Relaxed structures from a DFT study of Sn on Pt's site at the intrinsic stacking fault on (111) in Pt (Fm-3m)

They can include metastable forms and reference structures, such as a clean host or a free molecule. Learned potentials proposed many of the starting structures, and made any amorphous part.

A guest at one site (Pt131Sn), relaxed in r2SCAN:
132
Lattice="8.3613 -4.8274 0 0 9.6548 0 0 0 25.1164" pbc="T T T"
Pt 5.575 -3.219 2.233
Pt 1.394 -0.803 2.238
Pt 4.179 -0.803 2.235
Pt 6.968 -0.805 2.233
Pt 0.001 1.609 2.238
Pt 2.786 1.609 2.238
Pt 5.574 1.609 2.233
Pt 1.394 4.021 2.235
Pt 4.18 4.022 2.233
Pt 6.97 4.024 2.235
Pt 0 6.437 2.233
Pt 2.787 6.437 2.233
Pt 6.97 -4.02 4.512
Pt 5.566 -1.604 4.501
Pt 8.36 -1.612 4.512
Pt 1.394 0.805 4.523
Pt 4.179 0.807 4.512
Pt 6.968 0.805 4.506
Pt 2.789 3.215 4.512
Pt 5.583 3.223 4.501
Pt 1.394 5.622 4.501
Pt 4.181 5.632 4.506
Pt 0.003 8.046 4.512
Pt 2.784 8.046 4.512
Pt 4.179 -2.414 6.778
Pt 6.96 -2.409 6.771
Pt 0.001 0 6.796
Pt 2.786 0 6.796
Pt 5.573 0.001 6.778
Pt 1.394 2.413 6.796
Pt 4.188 2.418 6.771
Pt 6.969 2.414 6.778
Pt -0.001 4.826 6.778
Pt 2.788 4.826 6.778
Pt 5.575 4.829 6.778
Pt 1.394 7.232 6.771
Pt 4.192 -0.811 9.049
Pt 6.974 -0.806 9.046
Pt 5.569 1.604 9.046
Pt 8.359 1.616 9.046
Pt 1.394 4.036 9.049
Pt 4.174 4.021 9.046
Pt 6.956 4.016 9.049
Pt 2.789 6.443 9.046
Pt 5.579 6.432 9.046
Pt 1.394 -0.805 9.067
Pt -0.001 1.609 9.067
Pt 2.788 1.609 9.067
Pt 5.584 -1.615 11.349
Pt 6.968 0.805 11.346
Pt 5.565 3.213 11.349
Pt 1.394 5.643 11.349
Pt 4.181 5.632 11.346
Pt 2.799 -1.613 11.356
Sn 1.394 0.805 11.399
Pt 4.19 0.797 11.356
Pt 0.002 3.23 11.356
Pt 2.785 3.23 11.356
Pt 8.35 3.214 11.356
Pt 6.958 5.624 11.356
Pt 5.564 -3.213 13.687
Pt 8.336 -3.204 13.692
Pt 4.178 -0.803 13.69
Pt 6.958 -0.798 13.687
Pt 2.812 1.624 13.692
Pt 5.584 1.614 13.687
Pt 1.394 4.02 13.69
Pt 4.19 4.029 13.687
Pt 6.97 4.024 13.69
Pt -0.001 6.425 13.687
Pt 2.788 6.425 13.687
Pt 1.394 8.821 13.692
Pt 2.792 -1.608 15.994
Pt 5.578 -1.611 15.99
Pt 1.394 0.805 15.984
Pt 4.182 0.8 15.994
Pt 6.968 0.805 15.992
Pt 0.003 3.221 15.994
Pt 2.784 3.221 15.994
Pt 5.57 3.216 15.99
Pt 8.357 3.22 15.994
Pt 1.394 5.636 15.99
Pt 4.181 5.632 15.992
Pt 6.967 5.627 15.994
Pt 4.184 -2.415 18.259
Pt 6.97 -2.415 18.256
Pt 0 0 18.256
Pt 2.787 0 18.256
Pt 5.577 -0.002 18.259
Pt 1.394 2.414 18.256
Pt 4.179 2.412 18.256
Pt 6.965 2.413 18.259
Pt 0.001 4.831 18.259
Pt 2.786 4.831 18.259
Pt 5.572 4.825 18.259
Pt 1.394 7.244 18.256
Pt 5.576 -3.219 20.528
Pt 1.394 -0.804 20.526
Pt 4.181 -0.805 20.528
Pt 6.969 -0.805 20.528
Pt 0 1.609 20.526
Pt 2.787 1.609 20.526
Pt 5.573 1.608 20.528
Pt 1.394 4.023 20.528
Pt 4.179 4.022 20.528
Pt 6.967 4.023 20.528
Pt 0 6.438 20.528
Pt 2.787 6.438 20.528
Pt 6.969 -4.023 22.803
Pt 2.787 -1.608 22.803
Pt 5.574 -1.609 22.802
Pt 1.394 0.805 22.804
Pt 4.18 0.804 22.803
Pt 6.968 0.805 22.801
Pt 0.001 3.218 22.803
Pt 2.786 3.218 22.803
Pt 5.574 3.218 22.802
Pt 1.394 5.632 22.802
Pt 4.181 5.632 22.801
Pt 0 8.047 22.803
Pt 4.181 -2.414 25.075
Pt 6.968 -2.414 25.077
Pt 0 0 25.079
Pt 2.787 0 25.079
Pt 5.574 0 25.075
Pt 1.394 2.414 25.079
Pt 4.18 2.414 25.077
Pt 6.968 2.413 25.075
Pt 0 4.827 25.075
Pt 2.787 4.827 25.075
Pt 5.574 4.828 25.075
Pt 1.394 7.241 25.077

A guest at one site (Pt131Sn), relaxed in r2SCAN:
132
Lattice="8.3613 -4.8274 0 0 9.6548 0 0 0 25.1164" pbc="T T T"
Pt 5.574 -3.218 2.228
Pt 1.397 -0.805 2.233
Pt 4.177 -0.805 2.233
Pt 6.96 -0.8 2.222
Pt 0.002 1.612 2.233
Pt 2.787 1.609 2.246
Pt 5.573 1.612 2.233
Pt 1.392 4.02 2.233
Pt 4.182 4.02 2.233
Pt 6.975 4.027 2.222
Pt 0 6.437 2.228
Pt 2.787 6.428 2.222
Pt 6.968 -4.022 4.505
Pt 5.573 -1.61 4.505
Pt 8.351 -1.603 4.498
Pt 1.393 0.804 4.521
Pt 4.182 0.804 4.521
Pt 6.968 0.806 4.505
Pt 2.787 3.219 4.521
Pt 5.584 3.224 4.498
Pt 1.393 5.631 4.505
Pt 4.182 5.631 4.505
Pt 0.001 8.045 4.505
Pt 2.787 8.034 4.498
Pt 4.184 -2.403 6.78
Pt 6.975 -2.421 6.78
Pt 2.787 0.003 6.792
Pt 5.588 -0.008 6.78
Pt 1.396 2.412 6.792
Pt 4.178 2.412 6.792
Pt 6.96 2.406 6.78
Pt 0.01 4.825 6.78
Pt 2.787 4.843 6.78
Pt 5.564 4.825 6.78
Pt 8.348 4.82 6.78
Pt 1.391 7.251 6.78
Pt 5.574 -3.218 9.046
Pt 6.974 -0.808 9.048
Pt 6.962 4.019 9.048
Pt 0 6.437 9.046
Pt 2.787 6.444 9.048
Pt 8.357 -3.222 9.056
Pt 4.186 -0.806 9.056
Sn 2.787 1.609 9.111
Pt 5.578 1.606 9.056
Pt 1.394 4.028 9.056
Pt 4.18 4.028 9.056
Pt 1.389 8.848 9.056
Pt 2.787 -1.609 11.363
Pt 5.58 -1.615 11.354
Pt 1.368 0.79 11.375
Pt 4.206 0.79 11.375
Pt 6.976 0.802 11.354
Pt 0 3.218 11.363
Pt 2.787 3.247 11.375
Pt 5.574 3.218 11.363
Pt 8.355 3.212 11.354
Pt 1.391 5.64 11.354
Pt 4.183 5.64 11.354
Pt 6.959 5.63 11.354
Pt 5.574 -3.218 13.688
Pt 8.358 -3.211 13.699
Pt 4.176 -0.811 13.699
Pt 6.958 -0.799 13.69
Pt 2.787 1.609 13.69
Pt 5.578 1.617 13.699
Pt 1.385 4.022 13.699
Pt 4.189 4.022 13.699
Pt 6.977 4.028 13.69
Pt 0 6.437 13.688
Pt 2.787 6.426 13.69
Pt 1.398 8.844 13.699
Pt 6.969 -4.021 15.99
Pt 5.572 -1.609 15.99
Pt 8.357 -1.607 15.995
Pt 1.395 0.805 15.99
Pt 4.179 0.805 15.99
Pt 6.966 0.807 15.99
Pt 2.787 3.217 15.99
Pt 5.579 3.221 15.995
Pt 1.393 5.63 15.99
Pt 4.182 5.63 15.99
Pt 0.002 8.046 15.99
Pt 2.787 8.04 15.995
Pt 4.181 -2.414 18.255
Pt 6.968 -2.414 18.255
Pt 0 0 18.256
Pt 2.787 0 18.256
Pt 5.574 0 18.256
Pt 1.394 2.413 18.256
Pt 4.18 2.413 18.256
Pt 6.968 2.414 18.255
Pt 0 4.828 18.255
Pt 2.787 4.827 18.256
Pt 5.574 4.828 18.255
Pt 1.393 7.241 18.255
Pt 5.574 -3.218 20.522
Pt 1.393 -0.803 20.526
Pt 4.181 -0.803 20.526
Pt 6.969 -0.806 20.524
Pt 0.001 1.608 20.526
Pt 2.787 1.609 20.528
Pt 5.573 1.608 20.526
Pt 1.395 4.023 20.526
Pt 4.179 4.023 20.526
Pt 6.966 4.022 20.524
Pt 0 6.437 20.522
Pt 2.787 6.438 20.524
Pt 2.787 -1.608 22.799
Pt 5.575 -1.609 22.797
Pt 1.393 0.804 22.804
Pt 4.181 0.804 22.804
Pt 6.968 0.804 22.797
Pt 0.001 3.218 22.799
Pt 2.787 3.219 22.804
Pt 5.573 3.218 22.799
Pt 8.36 3.218 22.797
Pt 1.394 5.633 22.797
Pt 4.18 5.633 22.797
Pt 6.967 5.631 22.797
Pt 4.181 -2.413 25.071
Pt 6.968 -2.415 25.071
Pt 0.001 0 25.073
Pt 2.787 0.001 25.078
Pt 5.573 0 25.073
Pt 1.394 2.413 25.078
Pt 4.18 2.413 25.078
Pt 6.967 2.413 25.071
Pt 0.001 4.827 25.071
Pt 2.787 4.826 25.073
Pt 5.573 4.827 25.071
Pt 1.393 7.242 25.071

A guest at one site (Pt131Sn), relaxed in r2SCAN:
132
Lattice="8.3613 -4.8274 0 0 9.6548 0 0 0 25.1164" pbc="T T T"
Pt 5.561 -3.211 2.22
Pt 1.395 -0.805 2.238
Pt 4.18 -0.802 2.229
Pt 6.966 -0.807 2.229
Pt 0 1.61 2.238
Pt 2.8 1.617 2.22
Pt 5.577 1.609 2.229
Pt 1.395 4.021 2.229
Pt 4.182 4.025 2.229
Pt 6.967 4.022 2.238
Pt 0 6.422 2.22
Pt 2.784 6.436 2.229
Pt 6.965 -4.021 4.508
Pt 2.8 -1.616 4.508
Pt 5.581 -1.61 4.512
Pt 1.397 0.806 4.508
Pt 4.177 0.799 4.512
Pt 6.965 0.811 4.512
Pt 0 3.233 4.508
Pt 2.78 3.218 4.512
Pt 5.562 3.211 4.508
Pt 1.397 5.638 4.512
Pt 4.185 5.626 4.512
Pt 0 8.042 4.508
Pt 4.18 -2.413 6.789
Pt 6.966 -2.411 6.789
Sn 0 0 6.791
Pt 2.791 0 6.789
Pt 5.574 0 6.789
Pt 1.396 2.417 6.789
Pt 4.181 2.414 6.789
Pt 6.966 2.41 6.789
Pt 0 4.827 6.789
Pt 2.787 4.827 6.789
Pt 5.571 4.828 6.789
Pt 1.395 7.238 6.789
Pt 5.561 -3.211 9.063
Pt 1.397 -0.807 9.064
Pt 4.177 -0.799 9.061
Pt 6.965 -0.811 9.061
Pt 0 1.613 9.064
Pt 2.8 1.616 9.063
Pt 5.581 1.61 9.061
Pt 1.397 4.017 9.061
Pt 4.184 4.029 9.061
Pt 6.964 4.021 9.064
Pt 0 6.422 9.063
Pt 2.78 6.437 9.061
Pt 6.969 -4.024 11.353
Pt 2.813 -1.624 11.374
Pt 5.588 -1.61 11.366
Pt 1.392 0.804 11.353
Pt 4.173 0.793 11.366
Pt 6.962 0.817 11.366
Pt 0 3.248 11.374
Pt 2.773 3.217 11.366
Pt 5.548 3.203 11.374
Pt 1.399 5.644 11.366
Pt 4.188 5.621 11.366
Pt 0 8.048 11.353
Pt 5.574 -3.218 13.69
Pt 1.393 -0.804 13.683
Pt 4.182 -0.804 13.699
Pt 6.967 -0.804 13.699
Pt 0 1.608 13.683
Pt 2.787 1.609 13.69
Pt 5.574 1.608 13.699
Pt 1.394 4.024 13.699
Pt 4.18 4.023 13.699
Pt 6.968 4.023 13.683
Pt 0 6.437 13.69
Pt 2.787 6.436 13.699
Pt 6.968 -4.023 15.985
Pt 2.783 -1.607 15.989
Pt 5.572 -1.609 15.991
Pt 1.394 0.805 15.985
Pt 4.182 0.807 15.991
Pt 6.969 0.803 15.991
Pt 0 3.214 15.989
Pt 2.789 3.218 15.991
Pt 5.578 3.221 15.989
Pt 1.392 5.63 15.991
Pt 4.18 5.634 15.991
Pt 0 8.046 15.985
Pt 4.18 -2.414 18.252
Pt 6.968 -2.415 18.253
Pt 0 0 18.25
Pt 2.786 0 18.253
Pt 5.574 0 18.253
Pt 1.393 2.413 18.253
Pt 4.181 2.414 18.252
Pt 6.969 2.415 18.253
Pt 0 4.827 18.252
Pt 2.787 4.827 18.253
Pt 5.575 4.828 18.253
Pt 1.393 7.242 18.253
Pt 5.574 -3.218 20.521
Pt 1.393 -0.804 20.524
Pt 4.181 -0.805 20.521
Pt 6.968 -0.805 20.521
Pt 0 1.609 20.524
Pt 2.787 1.609 20.521
Pt 5.574 1.609 20.521
Pt 1.393 4.023 20.521
Pt 4.181 4.023 20.521
Pt 6.968 4.023 20.524
Pt 0 6.436 20.521
Pt 2.787 6.437 20.521
Pt 6.968 -4.023 22.799
Pt 2.786 -1.609 22.796
Pt 5.575 -1.609 22.795
Pt 1.393 0.804 22.799
Pt 4.18 0.804 22.795
Pt 6.967 0.805 22.795
Pt 0 3.217 22.796
Pt 2.786 3.218 22.795
Pt 5.575 3.219 22.796
Pt 1.394 5.632 22.795
Pt 4.181 5.631 22.795
Pt 0 8.046 22.799
Pt 4.172 -2.409 25.062
Pt 6.966 -2.417 25.072
Pt 0 0 25.081
Pt 2.786 0.003 25.072
Pt 5.574 0 25.07
Pt 1.396 2.411 25.072
Pt 4.189 2.419 25.062
Pt 6.971 2.413 25.072
Pt 0 4.817 25.062
Pt 2.787 4.827 25.07
Pt 5.576 4.831 25.072
Pt 1.39 7.241 25.072

A guest at one site (Pt131Sn), relaxed in r2SCAN:
132
Lattice="8.3613 -4.8274 0 0 9.6548 0 0 0 25.1164" pbc="T T T"
Pt 5.574 -3.218 2.239
Pt 8.357 -3.218 2.238
Pt 4.183 -0.808 2.238
Pt 6.968 -0.805 2.238
Sn 2.787 1.609 2.238
Pt 5.579 1.609 2.238
Pt 1.391 4.027 2.238
Pt 4.183 4.027 2.238
Pt 6.968 4.023 2.238
Pt 0 6.437 2.239
Pt 2.787 6.437 2.238
Pt 1.391 8.846 2.238
Pt 6.972 -4.017 4.52
Pt 5.567 -1.608 4.52
Pt 8.349 -1.602 4.524
Pt 1.39 0.803 4.522
Pt 4.184 0.803 4.522
Pt 6.963 0.811 4.52
Pt 2.787 3.222 4.522
Pt 5.587 3.225 4.524
Pt 1.39 5.625 4.52
Pt 4.184 5.625 4.52
Pt 0.007 8.046 4.52
Pt 2.787 8.031 4.524
Pt 4.182 -2.413 6.797
Pt 6.968 -2.416 6.797
Pt 2.787 -0.001 6.789
Pt 5.585 -0.006 6.806
Pt 1.393 2.414 6.789
Pt 4.182 2.414 6.789
Pt 6.967 2.412 6.797
Pt 0.002 4.828 6.797
Pt 2.787 4.84 6.806
Pt 5.572 4.828 6.797
Pt 8.35 4.821 6.806
Pt 1.392 7.242 6.797
Pt 5.574 -3.218 9.063
Pt 1.391 -0.802 9.061
Pt 4.183 -0.802 9.061
Pt 6.977 -0.81 9.07
Pt 0.001 1.605 9.061
Pt 2.787 1.609 9.055
Pt 5.573 1.605 9.061
Pt 1.397 4.024 9.061
Pt 4.177 4.024 9.061
Pt 6.958 4.017 9.07
Pt 0 6.437 9.063
Pt 2.787 6.447 9.07
Pt 2.787 -1.608 11.36
Pt 5.575 -1.609 11.36
Pt 1.393 0.804 11.359
Pt 4.181 0.804 11.359
Pt 6.969 0.804 11.36
Pt 0.001 3.218 11.36
Pt 2.787 3.219 11.359
Pt 5.573 3.218 11.36
Pt 8.36 3.218 11.36
Pt 1.394 5.633 11.36
Pt 4.18 5.633 11.36
Pt 6.967 5.631 11.36
Pt 5.574 -3.218 13.687
Pt 1.395 -0.805 13.686
Pt 4.179 -0.805 13.686
Pt 6.966 -0.803 13.686
Pt 0.001 1.61 13.686
Pt 2.787 1.609 13.687
Pt 5.574 1.61 13.686
Pt 1.393 4.022 13.686
Pt 4.181 4.022 13.686
Pt 6.97 4.024 13.686
Pt 0 6.437 13.687
Pt 2.787 6.434 13.686
Pt 6.969 -4.022 15.982
Pt 5.573 -1.609 15.982
Pt 8.36 -1.609 15.982
Pt 1.394 0.805 15.985
Pt 4.18 0.805 15.985
Pt 6.967 0.805 15.982
Pt 2.787 3.218 15.985
Pt 5.575 3.219 15.982
Pt 1.393 5.631 15.982
Pt 4.181 5.631 15.982
Pt 0.001 8.046 15.982
Pt 2.787 8.045 15.982
Pt 4.181 -2.413 18.245
Pt 6.968 -2.414 18.245
Pt 0.001 0 18.247
Pt 2.787 0.001 18.249
Pt 5.573 0 18.247
Pt 1.394 2.413 18.249
Pt 4.18 2.413 18.249
Pt 6.967 2.413 18.245
Pt 0.001 4.827 18.245
Pt 2.787 4.826 18.247
Pt 5.574 4.827 18.245
Pt 1.393 7.242 18.245
Pt 5.574 -3.218 20.516
Pt 1.396 -0.805 20.518
Pt 4.178 -0.805 20.518
Pt 6.96 -0.8 20.509
Pt 0.001 1.612 20.518
Pt 2.787 1.609 20.527
Pt 5.573 1.612 20.518
Pt 1.392 4.02 20.518
Pt 4.182 4.02 20.518
Pt 6.975 4.027 20.509
Pt 0 6.437 20.516
Pt 2.787 6.428 20.509
Pt 6.968 -4.021 22.792
Pt 5.572 -1.61 22.792
Pt 8.35 -1.603 22.784
Pt 1.392 0.804 22.802
Pt 4.182 0.804 22.802
Pt 6.967 0.806 22.792
Pt 2.787 3.22 22.802
Pt 5.585 3.225 22.784
Pt 1.392 5.631 22.792
Pt 4.182 5.631 22.792
Pt 0.002 8.045 22.792
Pt 2.787 8.033 22.784
Pt 4.184 -2.408 25.073
Pt 6.971 -2.42 25.073
Pt 2.787 -0.005 25.072
Pt 5.586 -0.007 25.071
Pt 1.39 2.416 25.072
Pt 4.185 2.416 25.072
Pt 6.964 2.408 25.073
Pt 0.007 4.827 25.073
Pt 2.787 4.841 25.071
Pt 5.567 4.827 25.073
Pt 8.349 4.82 25.071
Pt 1.39 7.247 25.073

A guest at one site (Pt131Sn), relaxed in r2SCAN:
132
Lattice="8.3613 -4.8274 0 0 9.6548 0 0 0 25.1164" pbc="T T T"
Pt 5.562 -3.211 2.246
Pt 1.397 -0.807 2.245
Pt 4.177 -0.799 2.243
Pt 6.965 -0.811 2.243
Pt 0 1.613 2.245
Pt 2.799 1.616 2.246
Pt 5.581 1.609 2.243
Pt 1.397 4.017 2.243
Pt 4.184 4.029 2.243
Pt 6.964 4.021 2.245
Pt 0 6.423 2.246
Pt 2.78 6.437 2.243
Pt 6.966 -4.022 4.516
Pt 2.798 -1.615 4.533
Pt 5.575 -1.609 4.525
Pt 1.395 0.805 4.516
Pt 4.181 0.803 4.525
Pt 6.967 0.805 4.525
Pt 0 3.23 4.533
Pt 2.786 3.219 4.525
Pt 5.564 3.212 4.533
Pt 1.395 5.633 4.525
Pt 4.181 5.631 4.525
Pt 0 8.044 4.516
Pt 4.189 -2.418 6.803
Pt 6.971 -2.413 6.794
Pt 0 0 6.786
Pt 2.786 -0.003 6.794
Pt 5.574 0 6.796
Pt 1.39 2.414 6.794
Pt 4.173 2.409 6.803
Pt 6.966 2.416 6.794
Pt 0 4.837 6.803
Pt 2.787 4.827 6.796
Pt 5.575 4.824 6.794
Pt 1.395 7.244 6.794
Pt 5.576 -3.22 9.06
Pt 1.393 -0.804 9.058
Pt 4.181 -0.805 9.061
Pt 6.968 -0.804 9.061
Pt 0 1.609 9.058
Pt 2.785 1.608 9.06
Pt 5.574 1.609 9.061
Pt 1.393 4.023 9.061
Pt 4.181 4.023 9.061
Pt 6.968 4.023 9.058
Pt 0 6.439 9.06
Pt 2.787 6.437 9.061
Pt 6.968 -4.023 11.355
Pt 2.788 -1.61 11.358
Pt 5.575 -1.609 11.356
Pt 1.393 0.804 11.355
Pt 4.18 0.804 11.356
Pt 6.967 0.805 11.356
Pt 0 3.22 11.358
Pt 2.786 3.218 11.356
Pt 5.573 3.218 11.358
Pt 1.394 5.633 11.356
Pt 4.181 5.631 11.356
Pt 0 8.046 11.355
Pt 5.573 -3.218 13.682
Pt 1.393 -0.804 13.685
Pt 4.18 -0.804 13.684
Pt 6.967 -0.805 13.684
Pt 0 1.609 13.685
Pt 2.788 1.61 13.682
Pt 5.575 1.609 13.684
Pt 1.394 4.022 13.684
Pt 4.181 4.024 13.684
Pt 6.968 4.023 13.685
Pt 0 6.435 13.682
Pt 2.786 6.436 13.684
Pt 6.968 -4.023 15.982
Pt 2.785 -1.608 15.98
Pt 5.574 -1.609 15.979
Pt 1.393 0.804 15.982
Pt 4.181 0.805 15.979
Pt 6.968 0.804 15.979
Pt 0 3.216 15.98
Pt 2.787 3.218 15.979
Pt 5.576 3.22 15.98
Pt 1.393 5.632 15.979
Pt 4.181 5.632 15.979
Pt 0 8.046 15.982
Pt 4.173 -2.409 18.237
Pt 6.966 -2.416 18.246
Pt 2.786 0.003 18.246
Pt 5.574 0 18.244
Pt 1.395 2.411 18.246
Pt 4.189 2.418 18.237
Pt 6.971 2.413 18.246
Pt 0 4.818 18.237
Pt 2.787 4.827 18.244
Pt 5.575 4.83 18.246
Pt 1.39 7.241 18.246
Pt 0 0 18.253
Pt 5.564 -3.212 20.507
Pt 1.395 -0.805 20.523
Pt 4.181 -0.803 20.515
Pt 6.967 -0.805 20.515
Pt 0 1.611 20.523
Pt 2.798 1.615 20.507
Pt 5.575 1.609 20.515
Pt 1.395 4.022 20.515
Pt 4.181 4.024 20.515
Pt 6.966 4.022 20.523
Pt 0 6.424 20.507
Pt 2.786 6.436 20.515
Pt 6.964 -4.021 22.794
Pt 2.799 -1.616 22.794
Pt 5.581 -1.609 22.797
Pt 1.397 0.807 22.794
Pt 4.177 0.799 22.797
Pt 6.965 0.811 22.797
Pt 0 3.232 22.794
Pt 2.78 3.218 22.797
Pt 5.562 3.211 22.794
Pt 1.397 5.638 22.797
Pt 4.184 5.626 22.797
Pt 0 8.042 22.794
Pt 4.181 -2.414 25.078
Pt 6.966 -2.41 25.078
Sn 0 0 25.078
Pt 2.791 0 25.078
Pt 5.574 0 25.078
Pt 1.396 2.417 25.078
Pt 4.181 2.414 25.078
Pt 6.966 2.41 25.078
Pt 0 4.827 25.078
Pt 2.787 4.827 25.078
Pt 5.57 4.827 25.078
Pt 1.396 7.237 25.078
